Relaxed structures: Fm-3m Ir(100) on P4/nmm CuMnAs(001)

2 cells of Ir(100) on 1 of CuMnAs(001), with [010] along [100]; the film is strained by −1.5% and −1.5% in the plane and +1.2% along its normal. The learned potential PET-MAD placed the film on the substrate, for up to three pairs of terminations. DFT then relaxed up to 6 Å on each side of the interface, with the rest of the substrate held and the rest of the film rigid, and the same atoms of each slab alone.

The interface (As4Cu4Ir14Mn4), relaxed in r2SCAN+rVV10:
26
Lattice="3.7767 0 0 0 3.7767 0 0 0 38.4" pbc="T T F"
As 0 0 7.063
Mn 1.888 1.888 7.538
Mn 0 0 9.547
As 1.888 1.888 10.022
Cu 1.888 0 11.677
Cu 0 1.888 11.677
As 0 0 13.341
Mn 1.889 1.889 13.79
Mn 0.001 0 15.831
As 1.889 1.888 16.267
Cu 1.889 0 17.925
Cu 0 1.888 17.925
Ir 1.889 1.888 19.82
Ir 0 3.776 19.819
Ir 1.889 0 21.694
Ir 0 1.888 21.694
Ir 0 3.776 23.649
Ir 1.889 1.888 23.651
Ir 1.889 0 25.586
Ir 0 1.888 25.586
Ir 1.889 1.887 27.536
Ir 0 3.776 27.536
Ir 0.002 1.886 29.48
Ir 1.891 3.775 29.48
Ir 1.893 1.886 31.335
Ir 0.005 3.774 31.335

The strained slab of Fm-3m Ir(100) alone (Ir14), relaxed in r2SCAN+rVV10:
14
Lattice="3.7767 0 0 0 3.7767 0 0 0 25.6" pbc="T T F"
Ir 3.776 0.001 7.064
Ir 1.888 1.889 7.064
Ir 1.888 0.001 8.903
Ir 3.776 1.889 8.903
Ir 3.776 0.001 10.886
Ir 1.888 1.889 10.886
Ir 1.888 0.001 12.799
Ir 3.776 1.889 12.799
Ir 3.776 0 14.749
Ir 1.888 1.888 14.749
Ir 0.001 1.887 16.693
Ir 1.889 3.776 16.693
Ir 1.892 1.887 18.548
Ir 0.004 3.775 18.548

The interface (As4Cu4Ir14Mn4), relaxed in r2SCAN+rVV10:
26
Lattice="3.7767 0 0 0 3.7767 0 0 0 38.4" pbc="T T F"
Cu 1.888 0 7.136
Cu 0 1.888 7.136
As 0 0 8.792
Mn 1.888 1.888 9.266
Mn 0 0 11.276
As 1.888 1.888 11.75
Cu 1.888 0 13.405
Cu 0 1.888 13.405
As 0 0 15.077
Mn 1.888 1.889 15.488
Mn 3.775 0.001 17.589
As 1.887 1.889 17.99
Ir 1.886 0.001 19.63
Ir 3.775 1.889 19.627
Ir 3.775 0.001 21.647
Ir 1.886 1.889 21.575
Ir 1.886 0.001 23.522
Ir 3.775 1.889 23.522
Ir 3.775 0.001 25.469
Ir 1.886 1.889 25.469
Ir 1.886 0 27.419
Ir 3.775 1.888 27.419
Ir 1.888 1.887 29.363
Ir 0 3.776 29.363
Ir 0.002 1.887 31.218
Ir 1.891 3.775 31.218
